Relaxed crystal structures

ThMo2 (Fd-3m), relaxed in r2SCAN:
{"group": "Fd-3m", "origin": 2, "cell": {"a": 7.914}, "sites": [["Th", "8a", 0.125, 0.125, 0.125], ["Mo", "16d", 0.5, 0.5, 0.5]]}

Th2Tc3Al (P63/mmc), relaxed in r2SCAN:
{"group": "P6_3/mmc", "cell": {"a": 5.491, "c": 8.97}, "sites": [["Th", "4f", "1/3", "2/3", 0.072], ["Al", "2a", 0, 0, 0], ["Tc", "6h", 0.8297, 0.6594, 0.25]]}

Th2Re3Al (P63/mmc), relaxed in r2SCAN:
{"group": "P6_3/mmc", "cell": {"a": 5.488, "c": 9.101}, "sites": [["Th", "4f", "1/3", "2/3", 0.0702], ["Al", "2a", 0, 0, 0], ["Re", "6h", 0.83, 0.66, 0.25]]}

Th2Tc3Ga (R-3m), relaxed in PBEsol:
{"group": "R-3m", "cell": {"a": 5.428, "c": 13.21}, "sites": [["Th", "6c", 0, 0, 0.3778], ["Ga", "3a", 0, 0, 0], ["Tc", "9d", 0.5, 0, 0.5]]}

Th2ReTc2Al (Cmcm), relaxed in r2SCAN:
{"group": "Cmcm", "cell": {"a": 5.783, "b": 9.092, "c": 8.939}, "sites": [["Th", "8f", 0, 0.3374, 0.0719], ["Al", "4a", 0, 0, 0], ["Re", "4c", 0, 0.8226, 0.25], ["Tc", "8g", 0.7528, 0.0901, 0.25]]}

Th2Tc3Al (Cmcm), relaxed in r2SCAN:
{"group": "Cmcm", "cell": {"a": 5.729, "b": 9.155, "c": 8.93}, "sites": [["Th", "8f", 0, 0.3371, 0.072], ["Al", "4a", 0, 0, 0], ["Tc", "4c", 0, 0.8218, 0.25], ["Tc", "8g", 0.7525, 0.0895, 0.25]]}

Th2Ru (I4/mcm), relaxed in PBEsol:
{"group": "I4/mcm", "cell": {"a": 6.962, "c": 6.04}, "sites": [["Th", "8h", 0.169, 0.669, 0], ["Ru", "4a", 0, 0, 0.25]]}

Th4Re3Tc3Al2 (P-6m2), relaxed in r2SCAN:
{"group": "P-6m2", "cell": {"a": 5.488, "c": 9.036}, "sites": [["Th", "2h", "1/3", "2/3", 0.1771], ["Th", "2i", "2/3", "1/3", 0.3194], ["Al", "2g", 0, 0, 0.2502], ["Tc", "3j", 0.83, 0.17, 0], ["Re", "3k", 0.1701, 0.8299, 0.5]]}

Th2Tc3Ga (Cmcm), relaxed in r2SCAN:
{"group": "Cmcm", "cell": {"a": 5.712, "b": 9.128, "c": 8.965}, "sites": [["Th", "8f", 0, 0.3375, 0.0731], ["Ga", "4a", 0, 0, 0], ["Tc", "4c", 0, 0.8195, 0.25], ["Tc", "8g", 0.7523, 0.091, 0.25]]}
